Relaxed structures from a DFT study of the gas-phase ligand exchange TiF4 + SiH3N(CH3)2 → Ti(N(CH3)2)F3 + SiH3F

They can include metastable forms and fragments. Learned potentials proposed many of the starting structures.

The reactants' complex (2 C, 4 F, 9 H, 1 N, 1 Si and 1 Ti atoms, singlet), relaxed in ωB97X-D3(BJ):
18
pbc="F F F"
Ti 0.86 -1.816 0.032
F 1.575 -3.425 0.17
F 0.362 -1.655 1.733
F -0.382 -2.191 -1.168
F 2.297 -0.968 -0.559
C -0.185 0.706 -1.464
H 0.787 0.598 -1.968
H -0.915 0.061 -1.971
H -0.514 1.756 -1.548
N -0.056 0.302 -0.047
C 0.839 1.238 0.67
H 0.404 2.253 0.714
H 1.006 0.878 1.694
H 1.806 1.292 0.15
Si -1.655 0.237 0.746
H -2.338 -1.007 0.337
H -2.423 1.419 0.271
H -1.466 0.322 2.207
